Relaxed structures: In0.6875Ga0.3125As0.25P0.75/GaAs on AlAs(001)

Each layer is strained to the substrate's lattice, and an alloy is one quasirandom cell.

A superlattice of the two layers (As31Ga30In18P17), relaxed in r2SCAN:
96
Lattice="8.0115 0 0 0 8.0115 0 0 0 34.7029" pbc="T T T"
In 4.012 4.009 0.699
In 4.015 -0.001 0.766
In 0.01 4.023 0.77
In 8.009 7.997 0.79
P 5.985 3.993 2.223
P 6.001 0.024 2.294
As 2.049 4.082 2.375
As 2.019 7.938 2.425
In 5.946 5.982 3.739
In 5.984 2.043 3.799
Ga 2.083 5.99 3.872
In 2.033 2.026 3.952
As 0.064 5.905 5.211
P 3.958 5.997 5.316
P 4.066 2.008 5.446
P 7.96 2.118 5.352
In 7.949 0 6.697
Ga 4.019 4.038 6.706
Ga 7.996 4.012 6.729
Ga 4.062 7.972 6.673
P 2.006 4.007 7.985
As 2.104 0.005 8.079
P 6.001 4.108 8.061
P 5.899 7.905 8.153
In 5.98 2.025 9.536
Ga 5.98 5.982 9.523
In 2.022 2.074 9.593
In 2.014 5.945 9.589
P 7.883 5.995 10.933
P 4.122 5.97 10.978
P 4.013 2.029 11.101
P 7.997 2.012 11.059
In 7.959 4.046 12.542
In 4.042 7.972 12.518
In 7.972 7.967 12.516
In 4.059 4.035 12.586
P 6.006 0.008 14.072
P 6.02 3.996 14.121
As 1.996 4.117 14.144
As 2.005 7.897 14.123
In 1.998 1.997 15.631
In 6.012 1.988 15.619
In 5.972 6.022 15.584
Ga 2.045 6.012 15.652
P 4.008 1.998 17.148
As 0.078 6.013 17.086
P 3.927 6.011 17.08
P 8.008 1.994 17.161
Ga 3.99 4.016 18.408
Ga 3.988 8 18.415
Ga 0.012 0.026 18.461
Ga 0.011 3.974 18.452
As 2.012 3.999 19.846
As 5.996 4.016 19.818
As 5.995 8 19.822
As 2.012 0.006 19.853
Ga 2.015 2.004 21.25
Ga 5.996 2.003 21.216
Ga 2.005 6.007 21.236
Ga 6.006 6.008 21.232
As 4.014 2.003 22.645
As 8.004 2.003 22.623
As 4.007 6.008 22.637
As 8.01 6.008 22.631
Ga 8.009 0.002 24.03
Ga 4.009 4.008 24.039
Ga 8.009 4.004 24.029
Ga 4.009 8.01 24.04
As 2.001 0 25.433
As 6.011 -0.001 25.438
As 2.002 4.006 25.431
As 6.011 4.007 25.436
Ga 2.004 2.004 26.832
Ga 6.009 2.004 26.834
Ga 2.003 6.008 26.834
Ga 6.009 6.008 26.837
As 0.002 2.006 28.23
As 4.006 2.005 28.233
As 0 6.006 28.233
As 4.007 6.007 28.237
Ga 0.001 0.001 29.624
Ga 4.008 0.003 29.633
Ga 0.001 4.005 29.634
Ga 4.007 4.004 29.641
As 1.999 0.001 31.025
As 6.016 0.007 31.03
As 2.001 4.007 31.039
As 6.014 4.001 31.042
Ga 1.995 1.997 32.434
Ga 2.001 6.016 32.436
Ga 6.016 6.015 32.429
Ga 6.02 1.999 32.454
As 3.996 1.985 33.811
As 0.001 6.016 33.825
As 4.011 6.029 33.804
As 0.016 1.998 33.854
